Relaxed structures: amorphous Sb38Ge25Te37

A learned potential made each cell by melting and quenching, and DFT then relaxed it at 0 K.

A cell of the glass, with its volume free (25 Ge, 38 Sb and 37 Te atoms), relaxed in r2SCAN+rVV10:
100
Lattice="14.6611 0 0 0 14.6611 0 0 0 14.6611" pbc="T T T"
Te 4.087 3.593 0.16
Sb 13.459 8.228 0.295
Ge 1.12 9.594 0.404
Te 11.522 5.096 0.615
Te 2.683 7.392 0.612
Te 12.685 1.189 0.89
Te 3.834 13.984 0.97
Sb 9.429 3 1.287
Ge 13.805 3.783 1.428
Te 7.557 5.117 1.403
Sb 0.904 0.133 1.458
Te 7.209 0.975 1.903
Sb 4.673 9.889 1.934
Te 9.229 8.322 2.021
Ge 5.716 3.28 2.428
Sb 1.211 5.978 2.523
Sb 11.983 10.268 2.614
Sb 6.681 11.888 2.689
Sb 1.841 11.124 2.809
Te 1.819 2.44 2.85
Sb 13.878 12.417 3.091
Ge 4.032 0.884 3.168
Te 10.133 13.807 3.445
Sb 10.681 6.417 3.715
Te 3.715 5.508 3.829
Sb 5.457 7.892 3.927
Te 13.074 3.979 4.065
Ge 12.62 8.249 4.224
Sb 8.114 9.823 4.153
Ge 0.349 7.635 4.438
Sb 13.439 1.066 4.594
Sb 2.979 13.558 4.728
Sb 10.584 11.407 4.93
Ge 1.626 9.641 5.042
Ge 5.495 12.665 4.984
Te 9.314 2.887 5.078
Sb 6.572 2.016 5.318
Te 6.976 5.67 5.535
Sb 10.812 0.571 5.818
Ge 3.864 8.919 5.807
Te 13.642 12.791 5.875
Sb 9.509 7.17 6.325
Sb 0.712 2.124 6.543
Sb 7.24 14.049 6.474
Sb 0.1 6.093 6.596
Ge 5.086 10.881 6.594
Te 12.039 8.946 6.705
Te 3.27 0.913 6.78
Sb 2.751 4.889 6.795
Ge 0.271 10.343 7.113
Te 7.197 9.498 7.332
Te 6.132 3.86 7.489
Sb 10.75 4.826 7.486
Ge 3.572 7.346 7.718
Te 9.961 12.742 8.203
Te 1.141 8.047 8.578
Ge 9.516 10.115 8.572
Te 1.839 12.156 8.582
Ge 4.444 11.758 8.764
Te 14.491 0.646 8.853
Sb 5.606 14.176 8.904
Sb 13.232 3.183 9.26
Te 10.782 1.538 9.371
Sb 8.877 3.618 9.382
Te 1.55 4.592 9.457
Te 12.087 6.238 9.594
Ge 4.97 7.698 9.846
Sb 12.355 12.587 9.879
Te 7.377 6.626 9.953
Sb 2.492 2.032 10.195
Ge 10.222 8.136 10.354
Ge 5.228 10.16 10.49
Sb 7.928 13.595 10.65
Te 12.63 9.853 10.789
Sb 7.86 10.733 10.797
Te 5.32 2.416 10.986
Sb 0.625 11.996 11.423
Te 3.709 6.455 11.826
Ge 13.307 3.028 11.913
Ge 9.61 4.454 11.904
Te 2.631 13.912 12.07
Sb 10.965 13.916 12.108
Sb 1.861 9.553 12.423
Ge 5.293 4.48 12.604
Te 14.058 6.771 12.592
Te 1.253 3.094 12.666
Ge 12.017 5.029 12.669
Ge 13.021 0.8 12.935
Sb 7.529 5.973 12.861
Sb 4.318 10.953 12.864
Te 9.05 2.246 13.214
Te 9.961 8.101 13.164
Te 6.827 13.33 13.313
Ge 0.791 0.531 13.448
Ge 11.967 9.813 13.39
Sb 8.211 10.648 13.69
Sb 5.899 8.888 14.145
Ge 5.615 1.059 14.315
Te 14.192 12.269 14.347
Sb 11.342 12.208 14.434

A cell of the glass, with its volume free (25 Ge, 38 Sb and 37 Te atoms), relaxed in r2SCAN+rVV10:
100
Lattice="14.7888 0 0 0 14.7888 0 0 0 14.7888" pbc="T T T"
Te 4.846 13.95 0.038
Ge 6.698 10.478 0.382
Te 8.219 1.672 0.56
Te 4.255 9.511 0.605
Ge 3.3 2.416 0.66
Te 12.216 7.27 0.91
Te 2.973 5.097 1.023
Sb 12.996 13.958 0.961
Sb 13.813 11.117 1.147
Sb 0.376 3.889 1.486
Ge 7.817 13.997 1.53
Sb 9.836 5.395 2.135
Sb 5.9 6.56 2.094
Ge 14.208 6.26 2.323
Sb 8.498 7.931 2.43
Te 10.472 14.125 2.375
Sb 11.669 9.727 2.606
Sb 0.881 8.439 2.777
Ge 5.21 14.016 2.767
Te 12.396 3.019 2.896
Te 7.094 10.979 2.971
Te 4.298 1.742 3.051
Ge 0.669 11.943 3.149
Ge 4.523 10.266 3.162
Te 14.608 14.558 3.32
Te 7.274 4.475 3.383
Ge 3.175 12.388 3.511
Ge 13.051 5.188 4.229
Sb 11.29 12.312 4.38
Sb 4.815 7.961 4.491
Sb 13.415 8.733 4.634
Sb 1.709 2.919 4.814
Ge 10.66 5.572 4.76
Ge 9.021 7.495 5.071
Sb 10.064 3.006 5.192
Sb 2.103 7.45 5.218
Ge 14.616 10.989 5.252
Ge 12.662 14.516 5.295
Te 8.02 0.004 5.456
Te 3.995 4.365 5.692
Te 3.336 12.094 6.245
Sb 9.006 12.252 6.17
Te 14.601 4.622 6.259
Te 10.504 9.233 6.473
Te 4.805 0.643 6.645
Sb 6.85 6.979 6.621
Ge 13.969 12.901 6.637
Sb 1.616 9.845 6.806
Ge 2.251 1.188 6.934
Sb 12.234 2.109 6.965
Te 8.158 3.644 7.291
Te 6.409 9.683 7.27
Ge 1.377 13.673 7.449
Ge 11.165 6.594 7.609
Ge 8.222 1.126 7.86
Ge 3.413 4.556 8.233
Ge 10.498 12.987 8.414
Ge 10.538 0.627 8.541
Sb 12.735 11.527 8.521
Te 2.186 6.813 8.862
Te 13.109 7.863 8.99
Sb 8.694 9.59 8.974
Te 1.87 2.601 9.079
Te 11.616 4.168 9.138
Te 8.754 6.798 9.07
Sb 5.902 0.839 9.226
Te 6.085 12.778 9.547
Te 14.036 0.603 9.819
Sb 5.53 4.704 9.827
Sb 14.104 5.358 9.874
Sb 4.728 7.558 9.947
Ge 1.493 13.012 9.871
Te 2.779 10.568 10.308
Ge 9.873 12.359 10.785
Sb 11.318 1.576 10.95
Sb 13.77 12.823 10.892
Te 8.648 2.982 11.294
Te 11.16 10.127 11.537
Sb 2.888 14.576 11.587
Te 7 9.543 11.654
Ge 7.557 12.125 11.699
Sb 3.502 4.396 11.868
Sb 0.638 10.041 12.141
Te 10.611 6.317 12.273
Sb 4.103 12.102 12.471
Sb 13.45 6.286 12.606
Te 10.748 14.076 12.569
Sb 7.069 1.213 12.814
Sb 4.231 7.016 12.792
Te 1.457 7.614 13.345
Sb 14.447 3.662 13.454
Te 0.847 14.349 13.554
Sb 5.322 3.303 13.789
Te 7.007 5.631 13.836
Sb 9.672 4.173 13.874
Te 12.073 2.381 14.107
Te 10.298 10.754 14.132
Sb 8.435 8.64 14.231
Sb 1.868 11.711 14.249
Ge 7.198 12.711 14.208

A cell of the glass, with its volume free (25 Ge, 38 Sb and 37 Te atoms), relaxed in r2SCAN+rVV10:
100
Lattice="14.7826 0 0 0 14.7826 0 0 0 14.7826" pbc="T T T"
Sb 9.901 1.557 0.069
Ge 12.865 9.626 0.218
Te 1.284 11.998 0.49
Ge 11.737 5.055 0.592
Sb 10.872 13.706 0.671
Sb 0.029 7.846 0.883
Ge 14.472 1.678 1.048
Ge 12.166 2.667 1.061
Te 9.249 5.36 1.337
Te 7.423 9.022 1.401
Sb 6.05 2.944 1.64
Ge 7.646 11.606 1.606
Sb 5.47 13.144 1.581
Te 3.564 1.387 1.732
Ge 1.552 3.2 1.759
Te 5.105 5.976 1.874
Ge 12.928 6.469 2.226
Sb 4.71 8.73 2.325
Sb 8.153 1.113 2.517
Sb 11.622 10.354 2.479
Sb 14.075 14.239 2.613
Ge 9.379 11.624 3.383
Ge 11.905 2.909 3.484
Te 3.754 11.874 3.546
Sb 11.092 7.793 3.654
Te 1.693 8.001 3.843
Sb 9.264 3.486 3.852
Ge 1.022 4.131 3.983
Ge 13.427 4.81 3.983
Sb 1.889 14.501 4.036
Sb 13.757 11.213 4.094
Sb 5.103 4.653 4.74
Te 10.077 13.748 4.704
Sb 12.949 0.889 4.89
Ge 2.551 5.813 5.072
Te 8.61 9.912 5.185
Te 7.306 6.367 5.299
Te 0.81 2.061 5.597
Sb 5.626 12.588 5.639
Sb 12.974 8.674 5.677
Te 4.607 0.468 5.874
Sb 2.407 9.972 5.906
Te 4.763 8.522 6.237
Sb 12.113 12.402 6.176
Te 9.195 1.834 6.315
Te 12.792 5.559 6.403
Te 0.846 13.329 6.483
Sb 10.734 9.998 7.071
Te 5.023 3.678 7.539
Ge 12.563 2.783 7.561
Sb 1.584 6.094 7.568
Ge 2.98 14.234 7.774
Sb 10.084 3.911 8.021
Sb 0.736 8.868 7.999
Sb 7.977 6.452 8.051
Te 4.265 11.92 8.061
Sb 6.788 1.257 8.16
Ge 3.989 7.043 8.361
Te 11.513 0.181 8.565
Te 7.206 9.234 8.814
Sb 1.887 3.18 8.872
Te 7.922 13.341 9.096
Ge 5.748 5.497 9.391
Sb 13.146 11.678 9.65
Sb 14.098 14.45 9.675
Te 13.972 3.3 9.778
Te 12.103 8.019 9.815
Ge 2.43 0.671 9.9
Te 2.812 8.765 9.961
Te 8.419 2.756 10.123
Te 4.989 1.126 10.583
Sb 11.214 5.607 10.748
Sb 9.706 0.178 10.842
Ge 5.916 13.302 10.993
Sb 9.129 9.104 11.064
Te 1.823 12.599 11.073
Te 2.571 4.616 11.275
Sb 6.253 9.781 11.496
Sb 0.137 10.32 11.499
Te 11.043 12.046 11.502
Te 8.505 6.403 11.584
Ge 13.401 0.372 12.161
Te 11.601 2.21 12.268
Te 4.934 7.533 12.728
Ge 0.304 4.276 12.858
Te 14.378 7.11 12.914
Ge 11.902 6.312 13.249
Te 7.201 14.461 13.232
Te 0.746 1.218 13.422
Ge 3.563 3.025 13.353
Ge 12.447 13.267 13.364
Sb 3.01 13.414 13.49
Te 6.288 3.636 13.589
Ge 14.006 11.428 13.741
Te 10.705 8.57 13.951
Sb 5.036 11.415 13.995
Sb 8.768 12.261 14.05
Ge 6.964 6.242 14.433
Sb 3.32 9.166 14.525
Sb 2.207 4.998 14.748

A cell of the glass, with its volume free (25 Ge, 38 Sb and 37 Te atoms), relaxed in r2SCAN+rVV10:
100
Lattice="14.6631 0 0 0 14.6631 0 0 0 14.6631" pbc="T T T"
Sb 5.721 2.923 0.079
Sb 13.865 8.78 0.307
Sb 7.364 10.47 0.346
Ge 11.165 1.645 0.558
Sb 1.651 7.212 0.895
Ge 5.289 8.963 1.146
Te 9.257 4.534 1.412
Sb 0.916 0.318 1.451
Te 0.582 11.407 1.503
Sb 0.65 3.205 1.604
Sb 9.254 12.67 1.685
Ge 11.798 5.302 1.756
Te 9.454 8.726 1.93
Te 5.753 6.561 2.022
Sb 7.699 1.52 2.133
Ge 12.706 3.002 2.086
Te 3.623 0.211 2.649
Sb 4.217 3.117 2.625
Ge 1.86 9.29 2.569
Sb 12.836 12.015 2.873
Sb 10.293 0.513 2.987
Te 4.152 10.432 3.007
Te 6.796 13.614 3
Sb 8.121 6.771 3.557
Te 12.316 7.07 3.619
Te 14.229 14.358 3.903
Sb 0.591 5.88 4.012
Te 6.556 3.037 4.242
Sb 12.198 2.288 4.661
Sb 7.006 10.91 4.782
Te 3.452 5.691 4.95
Te 9.934 3.971 4.982
Te 0.95 8.625 5.032
Sb 13.059 10.006 5.125
Sb 2.22 12.103 5.215
Te 9.675 11.787 5.335
Ge 8.73 14.311 5.279
Sb 3.669 14.592 5.474
Te 6.765 8.281 5.65
Te 1.569 2.116 6.052
Sb 14.2 4.333 6.294
Ge 11.728 5.797 6.408
Te 14.385 12.033 6.744
Ge 3.399 3.887 6.86
Te 10.228 8.054 7.027
Ge 6.885 14.202 7.107
Ge 6.115 11.823 7.185
Ge 3.698 11.25 7.267
Te 10.597 0.454 7.369
Ge 9.229 2.874 7.423
Sb 5.357 1.956 7.49
Te 3.572 8.688 7.704
Te 7.015 5.566 7.849
Te 14.22 6.77 7.942
Sb 14.254 0.172 8.39
Ge 12.414 9.195 8.394
Te 11.23 11.658 8.687
Te 11.084 4.383 8.791
Sb 7.364 10.044 8.781
Sb 2.84 5.339 9.13
Ge 0.171 10.679 9.159
Ge 2.418 11.797 9.272
Sb 8.454 14.558 9.259
Sb 9.425 6.642 9.41
Ge 3.772 1.119 9.494
Ge 1.936 14.159 9.473
Sb 6.967 3.242 9.561
Te 14.499 2.668 9.838
Sb 5.049 8.912 10.15
Ge 2.419 3.025 10.291
Sb 13.334 12.712 10.302
Sb 5.392 5.539 10.505
Ge 13.534 6.018 10.516
Te 11.811 8.149 10.848
Sb 8.251 11.945 10.795
Ge 3.911 11.157 11.08
Te 11.452 1.361 11.338
Sb 5.511 0.727 11.476
Te 1.169 7.151 11.598
Ge 5.762 12.693 11.661
Te 9.022 4.294 11.972
Te 1.198 14.09 12.042
Sb 0.104 9.653 12.315
Ge 13.925 1.286 12.399
Te 7.557 9.234 12.487
Ge 2.467 3.03 12.746
Sb 10.948 13.002 12.65
Ge 11.255 3.299 13.177
Te 4.154 4.949 13.315
Sb 2.554 10.972 13.403
Sb 14.647 3.683 13.488
Sb 3.754 0.916 13.776
Sb 3.635 8.376 13.796
Ge 9.957 7.983 13.941
Sb 7.971 5.999 13.985
Te 12.397 6.346 14.073
Te 8.783 14.347 14.082
Te 5.431 12.604 14.267
Te 11.217 10.826 14.418
Te 12.91 14.372 14.534

A cell of the glass, with its volume free (25 Ge, 38 Sb and 37 Te atoms), relaxed in r2SCAN+rVV10:
100
Lattice="14.7296 0 0 0 14.7296 0 0 0 14.7296" pbc="T T T"
Ge 3.426 11.952 0.052
Ge 4.46 8.002 0.205
Te 8.721 8.483 0.248
Te 2.27 3.54 0.388
Te 6.734 14.005 0.531
Sb 1.86 8.011 0.884
Sb 12.908 8.612 0.948
Sb 13.924 11.39 0.995
Te 0.749 14.348 1.217
Sb 7.581 5.865 1.268
Te 10.278 12.252 1.258
Ge 10.96 4.126 1.543
Ge 10.522 9.573 1.719
Te 13.504 2.949 1.848
Sb 12.26 0.308 2.065
Te 5.963 3.329 2.127
Sb 4.625 0.103 2.253
Te 9.749 1.762 2.257
Te 5.412 7.25 2.546
Ge 7.922 12.665 2.495
Sb 6.248 10.559 2.739
Sb 3.788 12.076 2.743
Sb 3.315 4.328 2.929
Te 2.362 9.058 3.464
Te 0.333 5.753 3.588
Sb 8.39 6.298 4.046
Sb 13.894 10.953 4.064
Te 10.939 4.981 4.175
Sb 12.48 7.434 4.263
Te 10.119 9.301 4.325
Sb 2.207 2.018 4.369
Sb 14.293 3.153 4.648
Sb 11.229 12.158 4.555
Te 7.666 14.299 4.601
Sb 0.411 13.398 4.892
Te 12.207 0.4 5.006
Te 7.234 3.905 4.976
Te 6.328 10.322 5.548
Sb 4.158 5.897 5.637
Sb 1.545 7.195 5.756
Sb 5.18 1.638 6.042
Sb 2.601 11.938 6.087
Ge 6.261 12.815 6.321
Sb 9.588 1.421 6.477
Sb 3.077 3.459 6.854
Ge 12.181 6.983 7.018
Ge 4.132 14.004 6.95
Te 7.912 7.516 7.369
Te 11.213 11.767 7.36
Te 13.411 9.327 7.485
Sb 13.866 13.751 7.515
Te 14.455 5.617 7.805
Te 0.883 1.293 7.974
Te 11.768 2.64 8.013
Sb 5.1 7.45 7.98
Ge 9.799 13.902 8.028
Te 7.098 1.815 8.173
Te 7.642 12.386 8.549
Te 1.151 11.984 8.616
Sb 8.824 5.163 8.666
Te 2.37 8.706 8.726
Ge 14.642 7.852 9.267
Ge 2.943 14.135 9.27
Sb 4.313 5.077 9.51
Ge 13.876 0.986 10.069
Sb 10.849 6.733 10.078
Te 9.392 9.152 10.164
Ge 6.437 14.206 10.209
Sb 10.288 2.659 10.415
Ge 6.821 4.942 10.447
Sb 10.819 14.462 10.494
Te 3.377 2.006 10.626
Te 12.555 11.658 10.88
Te 14.326 3.696 11.043
Sb 5.561 9.887 11.232
Te 4.388 12.538 11.165
Ge 3.165 8.728 11.26
Sb 7.286 2.466 11.381
Ge 3.198 6.285 11.697
Ge 14.365 7.946 11.795
Te 0.869 14.294 11.811
Te 8.539 13.544 11.939
Sb 1.045 10.199 12.019
Te 6.968 6.867 12.217
Sb 10.627 10.289 12.436
Sb 12.004 3.587 12.628
Sb 4.958 1.446 12.827
Sb 0.826 5.748 12.805
Sb 10.6 6.14 12.886
Ge 12.265 8.233 13.084
Ge 13.692 12.769 13.077
Ge 4.851 6.012 13.482
Te 12.222 0.303 13.634
Te 8.558 3.151 13.798
Ge 0.134 1.3 13.856
Sb 5.558 10.389 14.122
Ge 4.802 3.657 14.383
Ge 9.153 0.614 14.46
Ge 1.479 10.447 14.638
Ge 3.131 14.543 14.645

A cell of the glass, with its volume free (25 Ge, 38 Sb and 37 Te atoms), relaxed in r2SCAN+rVV10:
100
Lattice="14.7815 0 0 0 14.7815 0 0 0 14.7815" pbc="T T T"
Te 2.126 1.098 0.207
Te 12.398 10.115 0.208
Sb 11.555 13.39 0.214
Sb 10.495 2.659 0.423
Ge 13.748 3.94 0.468
Te 1.386 5.298 0.575
Sb 14.254 7.89 0.661
Te 5.314 9.032 0.667
Ge 14.582 11.818 0.744
Ge 14.37 1.53 0.879
Sb 9.169 0.149 0.959
Te 1.656 9.802 1.088
Te 4.559 13.184 1.124
Te 8.554 11.445 1.195
Sb 7.008 5.604 1.5
Te 6.239 1.584 1.995
Sb 1.363 13.549 2.783
Sb 6.723 8.092 2.893
Te 10.172 8.055 2.898
Sb 6.279 11.822 2.893
Ge 13.966 0.305 3.035
Sb 4.823 4.083 3.07
Te 10.125 2.927 3.222
Sb 12.711 4.194 3.386
Sb 13.749 8.156 3.609
Te 12.461 11.34 3.839
Sb 1.58 9.318 3.985
Sb 11.642 14.045 3.972
Te 0.636 5.868 4.086
Sb 7.385 14.282 4.093
Sb 2.066 2.901 4.221
Ge 9.935 10.468 4.226
Te 4.431 6.861 4.4
Ge 14.232 2.28 4.469
Ge 1.081 11.783 4.792
Sb 2.855 0.223 4.939
Sb 9.681 6.525 5.255
Te 3.813 11.916 5.309
Sb 6.311 3.25 5.415
Ge 5.436 0.673 5.509
Sb 12.283 5.545 5.871
Te 8.651 12.698 6.215
Sb 6.534 6.673 6.398
Te 7.037 9.456 6.369
Ge 12.736 14.337 6.44
Sb 10.546 8.984 6.584
Ge 13.576 1.846 6.803
Ge 2.242 3.531 6.795
Ge 14.701 12.792 6.759
Sb 1.252 6.032 6.923
Te 9.315 2.041 7.018
Te 13.293 8.634 7.168
Ge 1.677 14.452 7.35
Ge 4.599 3.867 7.437
Te 2.045 9.38 7.688
Sb 11.724 3.503 7.829
Ge 3.98 11.113 7.825
Ge 5.485 0.031 7.909
Ge 7.684 13.765 8.38
Sb 0.859 1.915 8.493
Ge 5.003 6.116 8.492
Ge 11.647 14.005 8.638
Te 8.986 6.121 8.713
Sb 14.177 11.015 8.715
Ge 5.837 9.727 8.821
Te 11.262 11.457 8.919
Te 14.325 4.991 8.964
Sb 8.994 8.924 9.107
Sb 3.476 13.425 9.065
Te 5.324 2.196 9.346
Sb 9.505 0.663 9.459
Sb 2.75 7.008 9.68
Te 13.911 14.085 9.975
Te 7.014 11.876 10.06
Ge 12.689 6.977 10.252
Sb 6.759 5.377 10.363
Te 3.099 4.623 11.399
Te 10.09 3.503 11.572
Te 3.873 8.821 11.588
Te 10.38 8.501 11.701
Te 14.73 7.832 11.894
Sb 4.278 14.363 11.996
Ge 11.967 5.293 12.122
Sb 6.483 7.706 12.111
Sb 12.493 10.495 12.103
Te 14.018 3.564 12.444
Te 10.739 12.678 12.397
Sb 1.393 14.748 12.512
Ge 1.029 5.492 12.716
Te 0.846 11.977 13.025
Te 6.2 3.384 13.189
Te 7.855 14.657 13.219
Sb 7.564 11.718 13.32
Sb 4.57 11.799 13.436
Te 13.075 0.544 13.604
Ge 8.675 4.038 13.749
Sb 8.838 6.713 14.2
Ge 5.547 0.95 14.256
Sb 5.005 6.407 14.292
Te 11.571 6.038 14.739
